Relaxed structures from a DFT study of an adlayer of N(CH3)2 on Al-terminated γ-TiAl(110)

They can include metastable forms and reference structures, such as a clean host or a free molecule. Learned potentials proposed many of the starting structures, and made any amorphous part.

A slab (Al48C20H60N10Ti36), relaxed in rev-vdW-DF2 with the first 48 atoms held:
174
Lattice="12.1905 0 0 -4.0635 11.2331 0 0 0 27.5" pbc="T T F"
Al 0 1.404 6
Al 4.064 1.404 6
Al 8.127 1.404 6
Al 0 4.212 6
Al 4.064 4.212 6
Al 8.127 4.212 6
Al 0 7.021 6
Al 4.064 7.021 6
Al 8.127 7.021 6
Al 0 9.829 6
Al 4.064 9.829 6
Al 8.127 9.829 6
Ti 2.032 0 7.404
Ti 6.095 0 7.404
Ti 10.159 0 7.404
Ti 2.032 2.808 7.404
Ti 6.095 2.808 7.404
Ti 10.159 2.808 7.404
Ti -2.032 5.617 7.404
Ti 2.032 5.617 7.404
Ti 6.095 5.617 7.404
Ti -2.032 8.425 7.404
Ti 2.032 8.425 7.404
Ti 6.095 8.425 7.404
Al 0 1.404 8.808
Al 4.064 1.404 8.808
Al 8.127 1.404 8.808
Al 0 4.212 8.808
Al 4.064 4.212 8.808
Al 8.127 4.212 8.808
Al 0 7.021 8.808
Al 4.064 7.021 8.808
Al 8.127 7.021 8.808
Al 0 9.829 8.808
Al 4.064 9.829 8.808
Al 8.127 9.829 8.808
Ti 2.032 0 10.212
Ti 6.095 0 10.212
Ti 10.159 0 10.212
Ti 2.032 2.808 10.212
Ti 6.095 2.808 10.212
Ti 10.159 2.808 10.212
Ti -2.032 5.617 10.212
Ti 2.032 5.617 10.212
Ti 6.095 5.617 10.212
Ti -2.032 8.425 10.212
Ti 2.032 8.425 10.212
Ti 6.095 8.425 10.212
Al 8.163 4.275 11.511
Al 8.184 1.317 11.567
Al -0.071 1.364 11.567
Al 4.101 4.181 11.572
Al -0.025 4.288 11.582
Al 4.074 9.78 11.633
Al 4.081 7.005 11.686
Al 0.034 7.07 11.672
Al 8.099 7.057 11.689
Al 8.071 9.768 11.656
Al 0.002 9.864 11.744
Al 4.02 1.435 11.803
Ti 10.112 2.825 12.843
Ti 1.718 2.799 12.938
Ti 6.409 2.775 12.857
Ti -2.053 5.687 12.92
Ti 2.145 5.491 12.955
Ti -2.253 11.225 13.007
Ti 6.128 0.086 13.085
Ti 6.147 5.505 13.053
Ti 6.134 11.156 13.074
Ti 2.079 8.448 13.186
Ti -2.046 8.488 13.194
Ti 6.006 8.285 13.331
Al 4.165 3.471 14.121
Al 8.254 4.189 14.144
Al 4.048 9.989 14.257
Al 0.292 7 14.385
Al 8.318 1.444 14.503
Al -0.337 1.513 14.473
H 2.776 0.683 14.553
Al -0.078 4.101 14.607
Al 8.089 6.884 14.634
N -2.325 9.966 14.823
H -1.876 7.761 14.932
Al 7.875 10.1 14.986
H 6.113 5.405 15.053
Al 5.809 1.441 15.316
H 4.291 5.449 15.259
N 5.146 7.383 15.251
Al 1.281 9.864 15.3
C -1.664 11.167 15.333
C 5.246 5.97 15.529
Al 3.189 7.63 15.51
C -1.921 8.773 15.549
H 2.406 2.357 15.741
N -0.021 5.694 15.819
H 9.663 3.366 15.934
H -0.745 10.916 15.88
H 1.721 0.48 15.99
N 4.458 2.755 16
H 2.038 5.345 16.032
H -0.93 8.9 15.99
N -0.523 2.698 16.122
H 10.086 5.778 16.111
H 6.624 8.573 16.199
H 7.849 4.523 16.322
H -2.632 8.482 16.325
C 5.614 8.191 16.378
N 8.041 6.6 16.543
H 4.969 9.079 16.485
H 3.266 10.43 16.457
N 7.397 1.333 16.601
H 9.852 1.74 16.627
C 3.134 2.504 16.554
C 10.284 2.75 16.594
H 5.447 5.786 16.586
H 6.207 3.659 16.716
C 1.143 5.42 16.668
C -1.186 5.788 16.705
H 5.973 10.862 16.763
N 8.007 10.519 16.88
H 2.8 3.394 17.105
C 5.22 3.385 17.079
C 7.951 5.294 17.109
N 0.706 9.825 17.114
C 7.529 0.001 17.18
H 1.226 2.026 17.161
H 1.02 4.467 17.188
H 0.44 7.761 17.207
H 3.122 1.659 17.258
H -1.171 6.704 17.312
H 5.607 7.639 17.327
C 0.21 2.345 17.351
H -1.187 4.944 17.406
H 1.289 6.209 17.41
N 3.159 7.406 17.433
H 8.085 8.515 17.409
H 4.915 0.661 17.531
H 4.722 4.273 17.465
H 3.379 5.31 17.491
H -2.193 10.114 17.52
C 6.731 10.673 17.533
H 7.846 3.199 17.59
H 10.235 3.176 17.61
H 4.466 11.07 17.591
H 8.836 5.025 17.724
C 8.19 7.469 17.689
C 7.733 2.144 17.795
H 7.075 5.202 17.79
C 0.275 8.641 17.829
H -0.296 1.519 17.852
H 5.315 2.692 17.929
C -3.155 10.459 17.906
C 0.509 10.957 17.994
H 2.776 11.121 18.022
H 0.223 3.177 18.079
C 3.504 6.189 18.124
H -0.798 8.688 18.112
H 2.749 9.349 18.109
H 6.434 9.778 18.123
H 8.674 1.786 18.239
H 9.166 7.326 18.205
H 10.764 0.282 18.254
H -0.552 11.09 18.285
H 1.083 0.209 18.386
C 3.278 8.454 18.424
H 4.555 6.184 18.509
H 7.415 7.253 18.459
H 6.97 2.015 18.583
H 4.334 8.719 18.669
H -3.432 9.774 18.734
H 0.832 8.492 18.771
H 1.065 10.836 18.95
H 2.861 6.037 19.021
H 2.826 8.127 19.383

A slab (Al48C20H60N10Ti36), relaxed in rev-vdW-DF2 with the first 48 atoms held:
174
Lattice="12.1905 0 0 -4.0635 11.2331 0 0 0 27.5" pbc="T T F"
Al 0 1.404 6
Al 4.064 1.404 6
Al 8.127 1.404 6
Al 0 4.212 6
Al 4.064 4.212 6
Al 8.127 4.212 6
Al 0 7.021 6
Al 4.064 7.021 6
Al 8.127 7.021 6
Al 0 9.829 6
Al 4.064 9.829 6
Al 8.127 9.829 6
Ti 2.032 0 7.404
Ti 6.095 0 7.404
Ti 10.159 0 7.404
Ti 2.032 2.808 7.404
Ti 6.095 2.808 7.404
Ti 10.159 2.808 7.404
Ti -2.032 5.617 7.404
Ti 2.032 5.617 7.404
Ti 6.095 5.617 7.404
Ti -2.032 8.425 7.404
Ti 2.032 8.425 7.404
Ti 6.095 8.425 7.404
Al 0 1.404 8.808
Al 4.064 1.404 8.808
Al 8.127 1.404 8.808
Al 0 4.212 8.808
Al 4.064 4.212 8.808
Al 8.127 4.212 8.808
Al 0 7.021 8.808
Al 4.064 7.021 8.808
Al 8.127 7.021 8.808
Al 0 9.829 8.808
Al 4.064 9.829 8.808
Al 8.127 9.829 8.808
Ti 2.032 0 10.212
Ti 6.095 0 10.212
Ti 10.159 0 10.212
Ti 2.032 2.808 10.212
Ti 6.095 2.808 10.212
Ti 10.159 2.808 10.212
Ti -2.032 5.617 10.212
Ti 2.032 5.617 10.212
Ti 6.095 5.617 10.212
Ti -2.032 8.425 10.212
Ti 2.032 8.425 10.212
Ti 6.095 8.425 10.212
Al 0.004 1.417 11.571
Al 4.032 4.223 11.572
Al 8.155 4.187 11.635
Al 8.124 6.988 11.588
Al -0.002 7.06 11.632
Al 4.057 7.056 11.589
Al 8.099 9.843 11.61
Al 4.069 1.341 11.655
Al 8.084 1.39 11.674
Al -0.01 4.163 11.669
Al 0.033 9.825 11.705
Al 4.097 9.894 11.671
Ti 6.08 5.64 12.832
Ti 6.002 2.864 12.914
Ti 1.944 5.675 12.919
Ti -2.191 8.369 12.908
Ti 2.151 2.806 13.044
Ti 6.136 8.475 12.982
Ti -2.1 11.137 13.044
Ti 10.218 0.104 13.109
Ti -1.934 5.56 13.051
Ti 2.199 8.543 13.051
Ti 9.96 2.63 13.161
Ti 6.293 0.008 13.378
H 4.989 1.387 13.963
Al 0.219 1.494 14.139
Al 4.19 6.98 14.323
Al 3.881 4.307 14.35
Al 7.884 4.298 14.365
Al 7.942 7.03 14.359
Al 0.273 7.1 14.373
Al -0.163 9.797 14.44
H 6.043 10.229 14.644
H -1.814 6.456 14.735
H 5.846 2.832 14.848
H 10.309 4.521 14.835
Al 8.491 9.818 14.814
C 5.584 1.713 14.932
Al 0.961 4.16 15.022
Al 2.712 1.175 15.222
N 9.743 1.207 15.158
H 4.411 10.758 15.225
C 5.472 11.017 15.35
N 6.683 0.925 15.403
C 10.057 5.513 15.366
Al 2.964 9.05 15.45
H 4.773 1.711 15.673
N 8.668 5.643 15.723
Al 8.151 2.127 15.775
H -2.369 8.005 15.792
N 4.175 5.61 15.852
N -0.278 8.295 15.905
H 11.721 1.202 16.01
H 10.889 2.805 15.982
C 10.743 1.724 16.108
H 6.105 4.771 16.059
H -1.475 5.528 16.232
H 2.195 6.163 16.267
H 5.901 10.65 16.289
C -1.585 8.199 16.535
H 5.493 8.488 16.46
H 1.328 10.921 16.515
C 5.417 5.431 16.608
C 6.254 0.346 16.694
H 3.532 3.431 16.741
N 8.07 9.756 16.669
N 0.518 4.165 16.849
C 3.109 5.914 16.819
H 5.93 6.387 16.773
H 7.508 7.721 16.751
H 1.638 8.123 16.825
H 0.168 6.221 16.919
N 3.167 1.393 17.019
C 0.623 8.476 17.042
H -1.844 9.141 17.035
H 10.461 1.544 17.147
H 3.01 11.023 17.142
H 0.785 0.383 17.222
C 8.562 5.455 17.187
N 3.599 9.013 17.22
H -1.58 7.399 17.291
H 5.938 1.131 17.393
H 0.932 2.164 17.383
H 3.387 6.775 17.438
C 7.865 8.528 17.404
C 4.983 8.691 17.416
H 0.641 9.516 17.375
C 3.647 2.662 17.514
H 8.911 4.447 17.453
H 2.899 5.058 17.474
H 7.54 5.585 17.543
H 5.201 4.979 17.591
C 0.218 5.362 17.592
N 8.21 2.15 17.657
H 9.188 6.187 17.717
H -1.076 10.654 17.742
C -3.798 10.758 17.662
H 4.717 2.618 17.799
C 0.521 3.081 17.81
H 6.723 3.636 17.848
H 0.301 7.885 17.916
H 8.789 8.187 17.908
H 5.515 9.519 17.923
H 9.274 0.329 17.992
C 3.262 0.423 18.084
H -0.747 5.284 18.142
H 5.117 7.802 18.069
H -0.491 2.888 18.225
H 7.143 8.648 18.228
H 7.499 11.129 18.212
H 3.103 2.991 18.42
H 0.988 5.581 18.365
H -3.126 10.346 18.441
H 4.289 0.372 18.508
C 8.791 1.152 18.535
C 7.313 2.951 18.463
C 3.004 9.139 18.543
H 2.101 9.76 18.567
H 1.151 3.339 18.687
H 2.595 0.685 18.932
H 6.598 2.313 19.03
H 2.745 8.149 18.981
H 8.009 0.682 19.169
H 9.541 1.581 19.236
H 7.849 3.558 19.226
H 3.724 9.608 19.24

A slab (Al48C20H60N10Ti36), relaxed in rev-vdW-DF2 with the first 48 atoms held:
174
Lattice="12.1905 0 0 -4.0635 11.2331 0 0 0 27.5" pbc="T T F"
Al 0 1.404 6
Al 4.064 1.404 6
Al 8.127 1.404 6
Al 0 4.212 6
Al 4.064 4.212 6
Al 8.127 4.212 6
Al 0 7.021 6
Al 4.064 7.021 6
Al 8.127 7.021 6
Al 0 9.829 6
Al 4.064 9.829 6
Al 8.127 9.829 6
Ti 2.032 0 7.404
Ti 6.095 0 7.404
Ti 10.159 0 7.404
Ti 2.032 2.808 7.404
Ti 6.095 2.808 7.404
Ti 10.159 2.808 7.404
Ti -2.032 5.617 7.404
Ti 2.032 5.617 7.404
Ti 6.095 5.617 7.404
Ti -2.032 8.425 7.404
Ti 2.032 8.425 7.404
Ti 6.095 8.425 7.404
Al 0 1.404 8.808
Al 4.064 1.404 8.808
Al 8.127 1.404 8.808
Al 0 4.212 8.808
Al 4.064 4.212 8.808
Al 8.127 4.212 8.808
Al 0 7.021 8.808
Al 4.064 7.021 8.808
Al 8.127 7.021 8.808
Al 0 9.829 8.808
Al 4.064 9.829 8.808
Al 8.127 9.829 8.808
Ti 2.032 0 10.212
Ti 6.095 0 10.212
Ti 10.159 0 10.212
Ti 2.032 2.808 10.212
Ti 6.095 2.808 10.212
Ti 10.159 2.808 10.212
Ti -2.032 5.617 10.212
Ti 2.032 5.617 10.212
Ti 6.095 5.617 10.212
Ti -2.032 8.425 10.212
Ti 2.032 8.425 10.212
Ti 6.095 8.425 10.212
Al 8.107 7.002 11.533
Al 0.038 1.442 11.602
Al 8.129 4.13 11.634
Al 4.075 4.213 11.641
Al -0.004 7.04 11.616
Al 4.058 7.032 11.614
Al -0.011 9.8 11.615
Al 8.124 9.891 11.599
Al 4.092 1.418 11.687
Al 8.085 1.38 11.73
Al -0.018 4.181 11.674
Al 4.061 9.875 11.675
Ti -2.174 8.398 12.845
Ti 6.149 5.618 12.881
Ti 10.125 5.607 12.931
Ti 6.15 8.517 12.923
Ti 1.913 5.645 12.988
Ti 2.118 8.469 13.03
Ti -1.966 11.203 13.036
Ti 10.249 0.109 13.068
Ti 2.129 2.872 13.109
Ti 1.861 11.125 13.088
Ti 10.118 2.68 13.191
Ti 6.146 2.775 13.226
Al 0.264 1.435 14.222
Al 8.075 7.102 14.155
H 8.577 0.051 14.313
Al 0.016 6.95 14.347
Al 4.159 7.056 14.283
Al 4.018 4.338 14.416
Al 8.063 4.501 14.366
Al -0.299 9.684 14.435
Al 8.532 9.838 14.749
H 5.188 0.786 14.845
H 6.939 0.225 14.9
H 6.071 10.685 15.106
C 9.255 0.163 15.197
Al 2.881 1.415 15.204
Al 1.016 4.124 15.174
C 6.183 0.876 15.379
N 9.672 1.556 15.368
N 6.657 2.24 15.447
H 10.554 3.98 15.364
Al 2.833 9.038 15.479
N 4.235 5.78 15.843
N -0.363 8.201 15.879
H -1.94 5.604 15.967
H 6.334 5.846 16.004
H -2.408 7.729 15.955
H 11.518 0.775 16.084
H 4.637 10.998 16.062
H 4.761 2.898 16.157
C 10.099 4.539 16.199
H 6.101 4.05 16.297
N 8.672 4.225 16.324
H 2.198 5.982 16.254
H 5.989 0.419 16.367
C 10.738 1.497 16.394
Al 8.297 2.379 16.409
C 5.829 3.007 16.391
H 11.194 2.472 16.547
C 5.446 6.022 16.623
H 7.298 7.848 16.574
C -1.596 7.983 16.644
H 5.421 9.124 16.573
N 8.173 9.754 16.605
H 1.536 7.719 16.735
C 3.147 5.953 16.798
H 1.072 9.457 16.812
C 0.701 8.422 16.855
H -0.737 10.422 16.886
N 3.269 1.268 17.023
N 0.693 4.163 17.03
H 0.244 6.2 17.021
H 5.473 7.065 16.955
H 10.619 4.294 17.129
H 1.021 0.3 17.213
H 8.069 6.066 17.219
H -1.876 8.884 17.2
N 3.42 9.348 17.246
C 7.754 8.553 17.282
H 10.353 1.104 17.351
H 5.972 2.687 17.435
H 3.279 6.897 17.352
H -1.467 7.16 17.365
C 8.211 5.014 17.493
H 3.119 5.129 17.53
H 5.456 5.395 17.533
C 4.848 9.298 17.495
H 0.981 2.15 17.616
C -3.586 10.678 17.633
C -0.465 11.219 17.587
H 3.212 3.265 17.714
C 0.409 5.39 17.733
H 8.594 8.04 17.798
H 0.614 11.136 17.83
H 7.288 4.613 17.921
H 0.336 8.284 17.884
C 0.638 3.107 18.018
H 5.23 10.231 17.966
C 3.449 2.255 18.068
H 7.029 8.768 18.085
H 6.538 0.588 18.223
N 8.217 1.868 18.171
H 5.086 8.475 18.196
H 7.755 11.051 18.245
H 8.978 4.984 18.284
H -0.383 2.974 18.429
H -0.505 5.312 18.363
H 1.224 5.681 18.431
H -2.904 10.182 18.355
H 4.478 2.252 18.471
H -1.002 11.033 18.54
C 2.782 9.2 18.556
H 1.807 9.692 18.639
H 9.917 3.04 18.671
H 2.652 8.134 18.846
C 7.179 1.172 18.891
H 2.797 2.028 18.931
H 1.263 3.364 18.894
C 9.142 2.424 19.143
H 3.419 9.652 19.332
H 6.528 1.865 19.475
H 7.612 0.468 19.628
H 9.663 1.627 19.717
H 8.622 3.065 19.887
